Relaxed surfaces of Cu2CdSiS4 (Pmn21)

Miller indices refer to the conventional cell with roughly a = 7.6 Å, b = 6.5 Å, c = 6.2 Å. A slab's termination, or an adsorbate's site, needn't be the most stable one. Unless it was free, the lattice is the bulk crystal's, which may come from another functional.

A (010) slab (4 Cd, 8 Cu, 16 S and 4 Si atoms), relaxed in r2SCAN:
32
Lattice="6.2391 0 0 0 7.6109 0 0 0 25.2059" pbc="T T F"
S 0.842 1.708 7.137
S 0.842 5.903 7.137
Cu 2.946 1.844 7.834
Cu 2.946 5.767 7.834
S 4.176 0 7.896
Si 0.098 0 8.166
Cd 0.11 3.805 8.364
S 3.781 3.805 8.52
S 0.594 0 10.273
Cd 3.153 0 10.296
Si 3.178 3.805 10.59
S 1.043 3.805 10.736
Cu 0.019 1.884 11.464
Cu 0.019 5.727 11.464
S 3.973 2.083 11.579
S 3.973 5.528 11.579
S 0.854 1.723 13.626
S 0.854 5.888 13.626
Cu 3.139 1.921 13.742
Cu 3.139 5.69 13.742
S 4.162 0 14.47
Si 0.058 0 14.616
Cd 0.033 3.805 14.91
S 3.714 3.805 14.933
S 0.662 0 16.686
Cd 3.23 0 16.842
Si 3.218 3.805 17.04
S 1.057 3.805 17.31
Cu 6.065 1.962 17.372
Cu 6.065 5.649 17.372
S 3.961 2.097 18.069
S 3.961 5.514 18.069

A (120) slab (8 Cd, 16 Cu, 32 S and 8 Si atoms), relaxed in r2SCAN:
64
Lattice="6.2391 0 0 0 16.528 0 0 0 27.1603" pbc="T T F"
S 0.915 15.841 7.164
S 3.677 1.962 7.478
Cu 3.028 16.363 7.754
Cd 6.019 1.353 7.981
S 0.876 12.701 8.512
S 4.205 14.613 8.476
Si 0.129 14.663 8.761
Cu 2.983 12.915 9.2
Si 3.198 2.762 9.416
S 1.032 2.842 9.536
S 3.901 4.724 9.6
S 0.856 8.936 10.113
Cu 6.019 4.587 10.166
Cd 0.117 11.316 10.496
S 3.795 11.394 10.632
Cu 2.953 9.315 10.739
S 0.594 15.583 10.669
Cd 3.161 15.596 10.685
Cu 0.009 1.308 10.937
S 3.955 1.485 11
Cu 3.212 5.585 11.6
S 0.92 5.875 11.566
S 4.187 7.681 11.583
Si 0.087 7.849 11.768
Si 3.19 12.24 12.521
Cu 0.033 14.352 12.53
S 1.054 12.302 12.641
S 3.984 14.216 12.702
S 0.86 1.943 13.026
Cu 3.147 2.169 13.057
Cd 0.05 4.373 13.44
S 3.742 4.357 13.471
S 0.622 8.666 13.69
Cd 3.169 8.65 13.72
Cu 0.027 10.854 14.103
S 3.98 11.08 14.134
S 4.174 0.722 14.519
S 0.864 15.335 14.458
Si 0.07 0.783 14.639
Cu 3.152 15.199 14.631
Si 3.206 5.174 15.392
S 1.068 5.342 15.577
S 4.039 7.148 15.594
Cu 0.092 7.438 15.56
S 0.835 11.539 16.16
Cu 3.129 11.716 16.223
Cu 6.073 3.708 16.421
S 0.675 1.629 16.529
Cd 0.041 13.955 16.475
S 3.713 13.968 16.491
Cd 3.237 1.708 16.665
S 3.976 4.087 17.048
Cu 2.899 8.436 16.995
S 0.782 8.299 17.56
S 4.151 10.181 17.624
Si 0.078 10.262 17.744
Cu 6.102 0.108 17.96
Si 3.249 14.889 18.4
S 3.996 0.322 18.648
S 1.085 14.939 18.685
Cd 2.899 11.67 19.179
Cu 6.147 13.188 19.407
S 0.558 11.061 19.682
S 4.035 13.711 19.996

A (110) slab (6 Cd, 12 Cu, 24 S and 6 Si atoms), relaxed in r2SCAN:
48
Lattice="6.2391 0 0 0 9.9697 0 0 0 28.1772" pbc="T T F"
S 3.669 0.32 7.163
S 0.911 7.688 7.652
Cd 6.019 9.881 7.785
Cu 3.023 8.342 8.074
S 3.897 3.592 8.346
Si 3.2 1.664 8.774
S 1.035 1.759 8.873
Cu 6.006 3.592 8.947
S 4.197 6.968 9.373
Si 0.102 7.112 9.538
S 0.929 5.19 9.949
Cu 3.229 4.976 10.031
Cu 0.01 0.762 10.686
S 3.963 0.953 10.674
S 0.615 8.513 11.097
Cd 3.17 8.527 11.139
Cd 0.038 4.335 12.195
S 3.744 4.386 12.199
S 0.863 1.94 12.521
Cu 3.14 2.174 12.458
Cu 0.034 7.818 13.212
S 3.989 7.703 13.415
Si 3.187 5.747 13.762
S 1.052 5.883 13.917
S 4.172 1.181 14.26
Si 0.067 1.318 14.415
S 0.869 9.331 14.762
Cu 3.154 9.216 14.965
Cu 0.021 4.891 15.719
S 3.982 5.125 15.656
S 0.624 2.678 15.978
Cd 3.158 2.73 15.982
Cd 0.05 8.507 17.038
S 3.735 8.521 17.08
S 0.843 6.112 17.503
Cu 3.129 6.303 17.491
Cu 0.109 2.088 18.147
S 4.049 1.874 18.228
Si 3.222 9.922 18.639
S 1.078 0.096 18.804
Cu 2.886 3.472 19.23
S 4.155 5.306 19.304
Si 0.08 5.401 19.403
S 0.778 3.472 19.831
Cu 6.143 8.693 20.103
Cd 2.9 7.154 20.392
S 4.031 9.346 20.525
S 0.55 6.745 21.014
